Relaxed structures from a DFT study of the aqueous equilibrium [Cu(C2H3O2)(H2O)] ⇌ [Cu(C2H3O2)(OH)]⁻ + H⁺; ligand, in any protonation state: acetate

They can include metastable forms and fragments. Learned potentials proposed many of the starting structures.

A dissolved species (2 C, 1 Cu, 7 H and 4 O atoms, singlet), relaxed in B3LYP-D4 in a continuum of water:
14
pbc="F F F"
Cu 0.103 -1.2 -0.88
O 0.842 -0.249 0.602
C 0.385 0.844 1.096
C 1.163 1.412 2.264
O -0.631 1.441 0.667
H 2.173 1.691 1.92
H 1.285 0.641 3.04
H 0.667 2.294 2.687
O -1.782 0.179 -1.402
O -0.203 -2.483 -2.336
H -1.598 0.667 -2.219
H 0.163 -3.374 -2.211
H -1.14 -2.613 -2.561
H -1.428 0.75 -0.668

A dissolved species (2 C, 1 Cu, 5 H and 3 O atoms, singlet), relaxed in B3LYP-D4 in a continuum of water:
11
pbc="F F F"
Cu -0.621 -0.059 1.554
O 1.275 0.901 -0.546
C 0.496 0.03 -0.971
C 0.56 -0.453 -2.405
O -0.415 -0.536 -0.245
H 0.811 -1.526 -2.414
H 1.311 0.103 -2.98
H -0.428 -0.346 -2.879
O -0.886 0.315 3.422
H -1.792 0.561 3.675
H -0.312 1.01 3.789

A dissolved species (2 C, 1 Cu, 5 H and 3 O atoms, singlet), relaxed in B3LYP-D4 in a continuum of water:
11
pbc="F F F"
Cu 0.886 -1.04 0.936
O -0.055 0.497 0.429
C -0.669 0.549 -0.71
C -1.387 1.852 -0.989
O -0.682 -0.386 -1.531
H -2.116 2.05 -0.187
H -1.901 1.825 -1.958
H -0.66 2.68 -0.979
O 1.833 -2.604 1.532
H 2.139 -2.58 2.455
H 2.613 -2.842 1.002

A dissolved species (2 C, 1 Cu, 9 H and 5 O atoms, singlet), relaxed in B3LYP-D4 in a continuum of water:
17
pbc="F F F"
Cu -0.654 -0.227 0.689
O 0.354 -1.817 0.122
C 1.254 -1.896 -0.791
C 1.577 -0.637 -1.577
O 1.851 -2.966 -1.051
H 0.696 -0.35 -2.173
H 2.431 -0.789 -2.25
H 1.79 0.196 -0.889
O -1.41 1.289 -0.832
O 0.808 1.351 1.535
O -2.211 0.31 1.997
H -2.824 0.95 1.6
H -2.23 0.991 -1.257
H 1.649 0.939 1.787
H 0.465 1.724 2.363
H -2.773 -0.425 2.289
H -0.773 1.358 -1.561

A dissolved species (2 C, 1 Cu, 7 H and 4 O atoms, singlet), relaxed in B3LYP-D4 in a continuum of water:
14
pbc="F F F"
Cu 0.586 -0.687 -1.186
O -0.034 0.965 -0.452
C -0.5 1.127 0.734
C -0.896 2.543 1.095
O -0.62 0.206 1.576
H -1.506 2.983 0.292
H 0.017 3.154 1.186
H -1.444 2.573 2.046
O 0.221 -2.167 0.656
O 1.27 -2.075 -2.397
H 1.79 -2.772 -1.96
H -0.151 -1.354 1.094
H 1.814 -1.77 -3.142
H -0.546 -2.726 0.459

A dissolved species with 12 outer waters (2 C, 1 Cu, 31 H and 16 O atoms, singlet), relaxed in B3LYP-D4 in a continuum of water:
50
pbc="F F F"
Cu -0.785 0.291 0.34
O 0.017 0.959 2.02
C -0.099 2.136 2.523
C 0.492 2.334 3.897
O -0.658 3.082 1.919
H 1.567 2.098 3.863
H 0.026 1.624 4.598
H 0.349 3.36 4.257
O -1.225 2.278 -0.599
O -1.004 -1.29 -0.82
H -0.381 2.349 -1.119
H -0.516 -2.018 -0.358
H -1.947 -1.586 -0.983
H -1.058 2.74 0.261
O 2.514 1.075 0.36
H 1.785 1.015 1.004
H 2.571 0.169 -0.029
O 0.992 -1.389 3.004
H 0.647 -0.495 2.759
H 0.448 -1.672 3.754
O -3.645 2.387 -1.81
H -2.748 2.406 -1.387
H -3.676 3.171 -2.378
O 1.174 2.119 -1.881
H 1.7 1.848 -1.092
H 1.015 1.269 -2.347
O 2.135 -5.09 0.432
H 1.706 -5.8 -0.07
H 2.802 -4.702 -0.187
O 3.934 -3.749 -1.172
H 3.475 -2.873 -1.17
H 3.937 -4.032 -2.099
O 0.656 -2.789 0.654
H 0.766 -2.39 1.551
H 1.105 -3.668 0.654
O 2.497 -1.417 -0.879
H 1.996 -1.138 -1.677
H 1.82 -1.879 -0.323
O -3.53 -1.903 -1.305
H -3.667 -2.762 -1.732
H -3.766 -1.226 -1.994
O 0.706 -0.483 -2.825
H -0.027 -0.814 -2.255
H 0.554 -0.853 -3.707
O -4.09 0.042 -3.11
H -3.484 -0.001 -3.865
H -3.9 0.915 -2.676
O -0.942 5.579 3.023
H -0.836 4.679 2.629
H -1.407 6.09 2.344

A dissolved species with 12 outer waters (2 C, 1 Cu, 29 H and 15 O atoms, singlet), relaxed in B3LYP-D4 in a continuum of water:
47
pbc="F F F"
Cu 0.36 1.138 0.567
O -0.209 2.769 -0.184
C -1.437 2.976 -0.514
C -1.748 4.341 -1.075
O -2.325 2.102 -0.401
H -1.345 5.121 -0.412
H -2.827 4.479 -1.211
H -1.242 4.444 -2.049
O 0.957 -0.441 1.439
H 0.581 -0.507 2.355
H 1.944 -0.584 1.423
O -1.485 -0.245 -1.756
H -1.846 -0.986 -1.215
H -1.786 0.567 -1.296
O -1.991 -0.297 -4.463
H -1.821 -0.284 -3.49
H -1.128 -0.492 -4.856
O 2.38 -2.721 -0.905
H 1.663 -3.07 -0.339
H 1.926 -2.044 -1.469
O 3.081 1.072 -1.311
H 2.838 1.996 -1.073
H 3.301 0.607 -0.48
O -0.728 -0.64 3.477
H -1.442 -0.315 2.864
H -0.772 -0.082 4.268
O 0.055 -3.008 0.772
H -0.087 -3.328 1.695
H 0.344 -2.079 0.908
O 3.461 -0.867 0.772
H 3.201 -1.622 0.179
H 4.205 -1.18 1.308
O 1.221 -0.685 -2.36
H 0.301 -0.476 -2.084
H 1.79 0.035 -1.999
O 2.242 3.71 -0.932
H 1.31 3.535 -0.665
H 2.627 4.203 -0.191
O -0.54 -3.418 3.449
H 0.187 -3.692 4.027
H -0.62 -2.445 3.581
O -2.384 -2.179 -0.035
H -1.539 -2.622 0.243
H -3.018 -2.883 -0.235
O -2.6 0.058 1.623
H -2.615 -0.75 1.062
H -2.441 0.79 0.99

A dissolved species with 12 outer waters (2 C, 1 Cu, 33 H and 17 O atoms, singlet), relaxed in B3LYP-D4 in a continuum of water:
53
pbc="F F F"
Cu 0.788 -0.335 -0.063
O 1.476 0.778 1.356
C 1.487 2.058 1.382
C 1.901 2.698 2.687
O 1.157 2.769 0.402
H 2.793 2.2 3.09
H 1.086 2.554 3.415
H 2.087 3.772 2.566
O -0.2 2.43 -1.944
O 0.782 -1.444 -1.668
H 0.258 1.8 -2.546
H 1.626 -1.94 -1.858
H 0 -2.067 -1.782
H 0.343 2.458 -1.12
O -1.407 -0.504 0.625
H -1.875 0.134 0.035
H -1.843 -1.374 0.478
O -2.545 -3.046 0.5
H -2.31 -3.251 1.443
H -3.513 -3.062 0.462
O 3.66 -0.251 -3.787
H 2.731 0.081 -3.827
H 3.913 -0.407 -4.709
O -2.868 -0.864 -3.048
H -2.538 -0.569 -3.91
H -2.737 -0.092 -2.445
O -1.36 -2.921 -2.016
H -1.93 -2.218 -2.417
H -1.745 -3.07 -1.125
O 1.107 5.505 0.468
H 0.797 5.749 -0.417
H 1.133 4.517 0.459
O -1.089 -0.72 3.346
H -0.111 -0.781 3.475
H -1.205 -0.531 2.383
O -2.45 1.175 -1.253
H -1.639 1.7 -1.517
H -3.154 1.821 -1.098
O 0.988 0.494 -3.584
H 0.806 -0.252 -2.961
H 0.457 0.308 -4.374
O -1.875 -3.349 3.115
H -1.566 -2.422 3.281
H -1.099 -3.907 3.274
O 1.657 -0.737 3.584
H 2.061 -1.581 3.332
H 1.714 -0.171 2.773
O 3.175 -2.473 -2.253
H 3.167 -3.27 -2.804
H 3.435 -1.737 -2.863
O -1.604 1.768 4.464
H -1.458 0.867 4.088
H -2.463 1.712 4.907

A dissolved species (2 C, 1 Cu, 4 H and 3 O atoms, charge -1, singlet), relaxed in B3LYP-D4 in a continuum of water:
10
pbc="F F F"
Cu -1.824 1.027 -0.326
O -0.593 -0.382 -0.117
C 0.664 -0.195 0.109
C 1.488 -1.462 0.232
O 1.194 0.927 0.22
H 1.426 -2.031 -0.71
H 1.069 -2.1 1.026
H 2.538 -1.237 0.454
O -3.15 2.29 -0.568
H -2.812 3.163 -0.32

A dissolved species (2 C, 1 Cu, 4 H and 3 O atoms, charge -1, singlet), relaxed in B3LYP-D4 in a continuum of water:
10
pbc="F F F"
Cu 1.084 -1.17 1.338
O 1.006 0.485 -1.246
C -0.086 0.432 -0.648
C -1.303 1.159 -1.183
O -0.274 -0.212 0.455
H -2.178 0.492 -1.178
H -1.533 2.006 -0.516
H -1.126 1.54 -2.196
O 2.402 -2.109 2.227
H 2.007 -2.623 2.946

A dissolved species with 12 outer waters (2 C, 1 Cu, 28 H and 15 O atoms, charge -1, singlet), relaxed in B3LYP-D4 in a continuum of water:
46
pbc="F F F"
Cu 0.068 -0.443 1.324
O 1.335 -1.762 0.869
C 2.349 -1.575 0.101
C 3.24 -2.772 -0.127
O 2.594 -0.48 -0.453
H 2.715 -3.474 -0.795
H 3.427 -3.297 0.821
H 4.188 -2.479 -0.593
O -1.263 0.742 1.827
H -0.905 1.642 1.974
O -1.57 -0.229 -2.003
H -2.192 0.131 -1.319
H -2.001 -0.059 -2.854
O 0.491 3.604 -0.536
H -0.169 4.078 -1.063
H 0.559 2.707 -0.956
O -0.199 3.371 2.105
H 0.025 3.499 1.15
H -0.892 4.023 2.289
O 3.842 -2.907 -3.802
H 3.463 -3.425 -3.077
H 3.911 -1.989 -3.438
O 0.764 1.157 -1.696
H 1.358 0.573 -1.169
H -0.081 0.652 -1.808
O -3.038 -0.107 3.616
H -2.324 0.218 2.992
H -3.784 -0.318 3.014
O -4.96 -0.578 1.576
H -5.755 -0.031 1.665
H -4.375 -0.08 0.953
O -3.113 0.75 0.022
H -2.374 0.806 0.728
H -3.378 1.666 -0.151
O -3.716 2.06 5.131
H -3.485 1.281 4.561
H -4.025 2.735 4.51
O 4.054 -0.352 -2.796
H 3.611 -0.416 -1.917
H 3.452 0.228 -3.317
O 0.587 -4.261 1.771
H 0.901 -3.388 1.44
H 1.243 -4.894 1.442
O 2.164 1.302 -4.044
H 1.583 1.27 -3.241
H 1.673 0.821 -4.727

A dissolved species with 12 outer waters (2 C, 1 Cu, 30 H and 16 O atoms, charge -1, singlet), relaxed in B3LYP-D4 in a continuum of water:
49
pbc="F F F"
Cu 0.018 0.285 0.874
O 1.556 -0.655 1.441
C 2.785 -0.476 1.093
C 3.799 -1.318 1.827
O 3.133 0.339 0.214
H 3.506 -2.377 1.77
H 3.792 -1.034 2.891
H 4.806 -1.183 1.417
O -1.606 1.101 0.497
H -2.287 0.63 1.012
O 1.653 1.362 -1.859
H 2.129 1.002 -1.075
H 1.302 2.239 -1.57
O -2.457 0.677 -1.964
H -2.108 0.851 -1.033
H -1.673 0.323 -2.441
O -0.943 -2.658 -1.533
H -0.575 -1.881 -2.01
H -1.856 -2.379 -1.281
O -3.479 -1.692 -0.888
H -3.463 -1.459 0.069
H -3.251 -0.848 -1.341
O 0.34 -3.206 0.813
H 0.875 -2.415 1.016
H -0.096 -2.995 -0.052
O -1.418 -2.552 2.859
H -0.882 -2.874 2.093
H -0.751 -2.066 3.395
O 0.778 3.831 -1.003
H -0.165 3.82 -0.684
H 0.803 4.506 -1.699
O -1.775 3.677 -0.105
H -2.285 3.648 -0.944
H -1.75 2.721 0.194
O -3.122 3.241 -2.563
H -2.581 3.557 -3.302
H -2.878 2.284 -2.455
O -3.296 -0.918 1.787
H -4.091 -0.971 2.338
H -2.625 -1.507 2.226
O 0.745 -1.207 4.045
H 1.33 -1.846 4.48
H 1.15 -1.052 3.162
O -0.072 -0.388 -2.922
H 0.583 0.259 -2.536
H 0.166 -0.483 -3.856
O 5.729 0.783 -0.575
H 5.699 0.711 -1.541
H 4.805 0.593 -0.284
